Relaxed surfaces of Pd3Au3Ag2 (I-4m2)

Miller indices refer to the conventional cell with roughly a = 4.0 Å, c = 16.3 Å. A slab's termination, or an adsorbate's site, needn't be the most stable one. Unless it was free, the lattice is the bulk crystal's, which may come from another functional.

A (114) slab (10 Ag, 15 Au and 15 Pd atoms), relaxed in r2SCAN:
40
Lattice="5.6718 0 0 2.8359 9.9309 0 0 0 23.7377" pbc="T T F"
Au 2.839 0.001 7.203
Pd 4.24 2.444 7.242
Au 1.403 2.459 7.179
Ag 2.84 4.979 7.174
Ag 5.663 4.964 7.161
Au 4.273 7.47 7.216
Pd 0.017 0.016 7.271
Pd 7.097 7.497 7.298
Ag 2.828 3.346 9.519
Ag 5.669 3.356 9.518
Pd 4.246 5.846 9.524
Au 7.085 5.839 9.543
Pd 1.426 0.845 9.557
Au 4.253 0.849 9.558
Au 2.844 8.315 9.572
Pd 5.673 8.32 9.568
Au 4.254 4.221 11.848
Ag 2.839 1.731 11.874
Ag 5.675 1.721 11.864
Pd 1.415 4.225 11.854
Pd 2.833 6.692 11.869
Au 5.663 6.692 11.869
Au 4.254 9.162 11.89
Pd 7.087 9.158 11.883
Ag 2.834 0.096 14.22
Ag 5.664 0.106 14.218
Au 1.417 2.604 14.18
Pd 4.261 2.607 14.18
Au 2.844 5.068 14.166
Pd 5.673 5.063 14.17
Pd 4.246 7.537 14.213
Au 7.085 7.544 14.194
Pd 7.097 5.886 16.44
Pd 1.404 1.008 16.496
Pd 2.853 3.437 16.466
Au 5.675 3.452 16.535
Au 4.273 5.913 16.522
Au 4.239 0.994 16.559
Ag 2.84 8.404 16.564
Ag 5.663 8.419 16.577

A (001) slab (4 Ag, 6 Au and 6 Pd atoms), relaxed in r2SCAN with the first 8 atoms held:
16
Lattice="4.0106 0 0 0 4.0106 0 0 0 28.6593" pbc="T T F"
Au 2.005 0 11.25
Pd 0 2.005 11.24
Ag 0 0 13.307
Ag 2.005 2.005 13.294
Au 2.005 0 15.352
Pd 0 2.005 15.362
Au 0 0 17.377
Pd 2.005 2.005 17.377
Au 0 2.005 7.195
Pd 2.005 0 7.267
Pd 0 0 9.232
Au 2.005 2.005 9.223
Pd 2.005 0 19.411
Au 0 2.005 19.4
Ag 0 0 21.407
Ag 2.005 2.005 21.422

A (116) slab (24 Ag, 36 Au and 36 Pd atoms), relaxed in r2SCAN:
96
Lattice="5.6718 0 0 0 23.5656 0 0 0 26.1815" pbc="T T F"
Ag 0.002 8.689 7.288
Ag 2.848 8.703 7.298
Au 4.265 11.066 7.745
Pd 1.42 11.053 7.833
Au 4.286 22.753 7.841
Pd 1.433 22.823 7.892
Au 0.012 1.595 8.197
Au 0.002 13.416 8.192
Pd 2.861 1.594 8.28
Pd 2.842 13.412 8.27
Au 4.251 3.961 8.619
Au 4.234 15.793 8.616
Pd 1.42 3.944 8.69
Pd 1.401 15.766 8.684
Ag 0.003 6.403 9.041
Ag 2.835 6.393 9.031
Ag 2.816 18.216 9.073
Ag 5.658 18.221 9.081
Au 1.402 20.615 9.571
Au 1.425 8.826 9.697
Pd 4.257 8.846 9.682
Pd 4.24 20.639 9.665
Pd 0.002 11.284 10.209
Au 2.841 11.278 10.211
Pd 0.007 23.042 10.241
Au 2.836 23.033 10.239
Au 1.42 1.903 10.669
Pd 4.266 1.899 10.67
Au 1.412 13.704 10.663
Pd 4.257 13.703 10.659
Ag 0 4.368 11.088
Ag 2.843 4.376 11.089
Ag 2.83 16.171 11.085
Ag 5.658 16.162 11.085
Pd 1.422 6.8 11.588
Au 4.259 6.807 11.581
Pd 1.4 18.616 11.571
Au 4.239 18.601 11.586
Au 0.004 9.229 12.136
Pd 2.843 9.23 12.14
Pd 2.817 21.001 12.13
Au 5.66 21.004 12.123
Pd 1.42 11.642 12.637
Au 4.259 11.653 12.635
Pd 1.41 23.423 12.649
Au 4.248 23.42 12.656
Ag 0.003 2.315 13.099
Ag 2.84 2.307 13.087
Ag 0.004 14.109 13.094
Ag 2.839 14.101 13.082
Au 1.423 4.763 13.546
Pd 4.256 4.774 13.545
Au 1.412 16.562 13.526
Pd 4.246 16.559 13.533
Pd 0.007 7.186 14.042
Au 2.84 7.188 14.045
Au 2.824 18.978 14.058
Pd 5.653 18.981 14.051
Au 1.423 9.609 14.601
Pd 4.258 9.617 14.594
Au 1.403 21.381 14.595
Pd 4.236 21.366 14.61
Ag 5.666 0.245 15.097
Ag 2.822 0.255 15.097
Ag 0.007 12.041 15.092
Ag 2.836 12.048 15.093
Pd 1.421 2.713 15.522
Au 4.248 2.712 15.519
Pd 1.43 14.517 15.511
Au 4.256 14.513 15.513
Au 0 16.949 15.943
Pd 2.843 16.94 15.941
Au 0.005 5.139 15.971
Pd 2.837 5.132 15.973
Pd 1.421 7.571 16.499
Au 4.261 7.59 16.484
Pd 1.404 19.343 16.516
Au 4.238 19.367 16.611
Ag 2.839 10.013 17.141
Ag 2.823 21.761 17.1
Ag 5.651 21.766 17.109
Ag 5.671 10.023 17.15
Pd 4.237 0.651 17.497
Pd 4.256 12.473 17.491
Au 1.398 0.623 17.566
Au 1.415 12.456 17.562
Pd 0.006 3.004 17.912
Pd 0.025 14.823 17.902
Au 2.838 3 17.99
Au 2.848 14.822 17.984
Pd 4.256 5.363 18.349
Au 1.45 17.229 18.34
Pd 4.269 17.159 18.29
Au 1.429 5.351 18.437
Ag 0.012 7.713 18.883
Ag 2.838 7.727 18.893

A (112) slab (16 Ag, 24 Au and 24 Pd atoms), relaxed in r2SCAN:
64
Lattice="5.6718 0 0 0 17.2622 0 0 0 25.1181" pbc="T T F"
Ag 2.856 11.464 7.307
Ag 5.644 11.457 7.303
Pd 4.233 0.345 7.922
Au 1.377 0.358 7.892
Au 1.408 9.11 7.921
Pd 4.249 9.124 8.003
Au 2.84 15.295 8.462
Pd 0.01 6.837 8.648
Au 2.849 6.809 8.572
Pd 5.663 15.315 8.553
Au 1.435 4.478 9.172
Pd 4.26 4.508 9.241
Au 1.417 13.011 9.162
Pd 4.25 13.009 9.194
Ag 2.83 2.043 9.671
Ag 5.671 2.066 9.657
Ag 0.007 10.628 9.97
Ag 2.83 10.616 9.974
Pd 1.427 16.819 10.509
Au 4.254 16.837 10.51
Pd 1.427 8.229 10.657
Au 4.255 8.232 10.673
Au 0 14.43 11.211
Pd 2.839 14.433 11.191
Au 0.007 5.861 11.273
Pd 2.84 5.866 11.258
Au 4.258 3.438 11.8
Pd 1.418 3.452 11.781
Pd 1.417 12.096 11.949
Au 4.256 12.089 11.95
Ag 0.007 1.052 12.439
Ag 2.842 1.062 12.448
Ag 0.006 9.678 12.67
Ag 2.842 9.687 12.68
Au 1.42 15.913 13.168
Pd 4.253 15.906 13.17
Au 1.422 7.301 13.318
Pd 4.254 7.287 13.337
Au 2.843 4.878 13.845
Pd 0.004 4.874 13.86
Pd 0.003 13.568 13.928
Au 2.836 13.571 13.907
Au 1.419 2.508 14.445
Pd 4.263 2.511 14.461
Au 1.418 11.165 14.609
Pd 4.263 11.182 14.609
Ag 2.843 0.112 15.148
Ag 5.666 0.124 15.145
Ag 5.666 8.696 15.447
Ag 2.835 8.673 15.461
Pd 1.424 6.231 15.877
Au 4.271 6.262 15.946
Pd 1.414 14.992 15.924
Au 4.253 14.991 15.956
Au 0.013 3.931 16.546
Pd 2.846 3.903 16.47
Pd 2.827 12.687 16.565
Au 0.004 12.707 16.656
Pd 1.413 1.616 17.115
Au 4.244 1.629 17.197
Pd 1.397 10.395 17.196
Au 4.213 10.382 17.226
Ag 0.02 16.538 17.811
Ag 2.808 16.545 17.815
